Relaxed crystal structures

TbO(OH) (P21/m), relaxed in r2SCAN+rVV10:
{"group": "P2_1/m", "cell": {"a": 4.3, "b": 3.642, "c": 5.979, "beta": 108.9}, "sites": [["Tb", "2e", 0.1671, 0.25, 0.3101], ["O", "2e", 0.7345, 0.25, 0.4503], ["O", "2e", 0.7466, 0.25, 0.9391], ["H", "2e", 0.5164, 0.25, 0.9232]]}

ScO(OH) (Cmc21), relaxed in r2SCAN+rVV10:
{"group": "Cmc2_1", "cell": {"a": 3.241, "b": 12.843, "c": 4.019}, "sites": [["Sc", "4a", 0, 0.6757, 0.245], ["O", "4a", 0, 0.2853, 0.2457], ["O", "4a", 0, 0.0693, 0.2482], ["H", "4a", 0, 0.0157, 0.4262]]}

ScO(OH) (R3m), relaxed in r2SCAN+rVV10:
{"group": "R3m", "cell": {"a": 3.208, "c": 13.999}, "sites": [["Sc", "3a", 0, 0, 0], ["O", "3a", 0, 0, 0.4156], ["O", "3a", 0, 0, 0.6027], ["H", "3a", 0, 0, 0.4873]]}

TlO(OH) (R3m), relaxed in r2SCAN+rVV10:
{"group": "R3m", "cell": {"a": 3.469, "c": 14.17}, "sites": [["Tl", "3a", 0, 0, 0], ["O", "3a", 0, 0, 0.4162], ["O", "3a", 0, 0, 0.5966], ["H", "3a", 0, 0, 0.4885]]}

ScO(OH) (P63mc), relaxed in r2SCAN+rVV10:
{"group": "P6_3mc", "cell": {"a": 3.207, "c": 9.349}, "sites": [["Sc", "2a", 0, 0, 0], ["O", "2b", "1/3", "2/3", 0.1235], ["O", "2b", "1/3", "2/3", 0.4042], ["H", "2b", "1/3", "2/3", 0.2307]]}

TiO(OH)2 (Imm2), relaxed in r2SCAN+rVV10:
{"group": "Imm2", "cell": {"a": 3.059, "b": 9.188, "c": 3.731}, "sites": [["Ti", "2a", 0, 0, 0], ["O", "2a", 0, 0, 0.5374], ["O", "4d", 0.5, 0.1464, 1.039], ["H", "4d", 0.5, 0.207, 0.8254]]}

TiO(OH)2 (Amm2), relaxed in r2SCAN+rVV10:
{"group": "Amm2", "cell": {"a": 3.075, "b": 8.724, "c": 3.809}, "sites": [["Ti", "2a", 0, 0, 0], ["O", "2a", 0, 0, 0.552], ["O", "4e", 0.5, 0.1516, 0.0473], ["H", "4e", 0.5, 0.2275, 0.8469]]}

H2O (I41md), relaxed in r2SCAN+rVV10:
{"group": "I4_1md", "cell": {"a": 4.361, "c": 6.214}, "sites": [["O", "4a", 0, 0, 0], ["H", "8b", 0, 0.1818, 0.0958]]}

GaO(OH) (R3m), relaxed in PBEsol:
{"group": "R3m", "cell": {"a": 2.992, "c": 13.49}, "sites": [["Ga", "3a", 0, 0, 0], ["O", "3a", 0, 0, 0.4124], ["O", "3a", 0, 0, 0.5975], ["H", "3a", 0, 0, 0.4916]]}
